Relaxed structures: Fm-3m TiN(100) on Fm-3m Pt(100)

8 cells of TiN(100) on 9 of Pt(100), with [010] along [011]; the film is strained by −1.4% and −1.4% in the plane and +0.7% along its normal. The learned potential PET-MAD placed the film on the substrate, for up to three pairs of terminations. DFT then relaxed up to 6 Å on each side of the interface, with the rest of the substrate held and the rest of the film rigid, and the same atoms of each slab alone.

The strained slab of Fm-3m TiN(100) alone (48 N and 48 Ti atoms), relaxed in r2SCAN+rVV10:
96
Lattice="8.3482 0 0 0 8.3482 0 0 0 24" pbc="T T F"
N 3.892 1.008 6.637
N 8.066 1.008 6.637
N 1.805 3.095 6.637
N 5.979 3.095 6.637
N 3.892 5.182 6.637
N 8.066 5.182 6.637
N 1.805 7.269 6.637
N 5.979 7.269 6.637
Ti 1.805 1.008 6.81
Ti 5.979 1.008 6.81
Ti 3.892 3.095 6.81
Ti 8.066 3.095 6.81
Ti 1.805 5.182 6.81
Ti 5.979 5.182 6.81
Ti 3.892 7.269 6.81
Ti 8.066 7.269 6.81
N 1.805 1.008 8.789
N 5.979 1.008 8.789
N 3.892 3.095 8.789
N 8.066 3.095 8.789
N 1.805 5.183 8.789
N 5.979 5.183 8.789
N 3.892 7.27 8.789
N 8.066 7.27 8.789
Ti 3.892 1.008 8.86
Ti 8.066 1.008 8.86
Ti 1.805 3.095 8.86
Ti 5.979 3.095 8.86
Ti 3.892 5.183 8.86
Ti 8.066 5.183 8.86
Ti 1.805 7.269 8.86
Ti 5.979 7.269 8.86
Ti 1.805 1.008 10.91
Ti 5.979 1.008 10.91
Ti 3.892 3.095 10.91
Ti 8.066 3.095 10.91
Ti 1.805 5.183 10.91
Ti 5.979 5.182 10.91
Ti 3.892 7.269 10.91
Ti 8.066 7.269 10.91
N 3.892 1.008 10.973
N 8.066 1.008 10.973
N 1.805 3.095 10.973
N 5.979 3.095 10.973
N 3.892 5.183 10.973
N 8.066 5.183 10.973
N 1.805 7.27 10.973
N 5.979 7.27 10.973
N 1.806 1.008 13.049
N 5.98 1.008 13.049
N 3.893 3.095 13.049
N 8.067 3.095 13.049
N 1.806 5.182 13.049
N 5.98 5.182 13.049
N 3.893 7.269 13.049
N 8.067 7.269 13.049
Ti 3.892 1.009 13.082
Ti 8.066 1.009 13.082
Ti 1.805 3.096 13.082
Ti 5.979 3.096 13.082
Ti 3.892 5.183 13.082
Ti 8.066 5.183 13.082
Ti 1.805 7.27 13.082
Ti 5.979 7.27 13.082
Ti 1.802 1.006 15.168
N 3.891 1.006 15.189
Ti 5.977 1.006 15.168
N 8.065 1.006 15.189
N 1.804 3.093 15.189
Ti 3.889 3.093 15.168
N 5.978 3.093 15.189
Ti 8.064 3.093 15.168
Ti 1.802 5.18 15.168
N 3.891 5.18 15.189
Ti 5.977 5.18 15.168
N 8.065 5.18 15.189
N 1.804 7.267 15.189
Ti 3.889 7.267 15.168
N 5.978 7.267 15.189
Ti 8.064 7.267 15.168
Ti 3.892 1.006 17.184
Ti 8.066 1.006 17.184
Ti 1.805 3.093 17.184
Ti 5.979 3.093 17.184
Ti 3.892 5.18 17.184
Ti 8.066 5.18 17.184
Ti 1.805 7.267 17.184
Ti 5.979 7.267 17.184
N 1.805 1.008 17.383
N 5.979 1.008 17.383
N 3.892 3.095 17.383
N 8.066 3.095 17.383
N 1.805 5.182 17.383
N 5.979 5.182 17.383
N 3.892 7.269 17.383
N 8.066 7.269 17.383
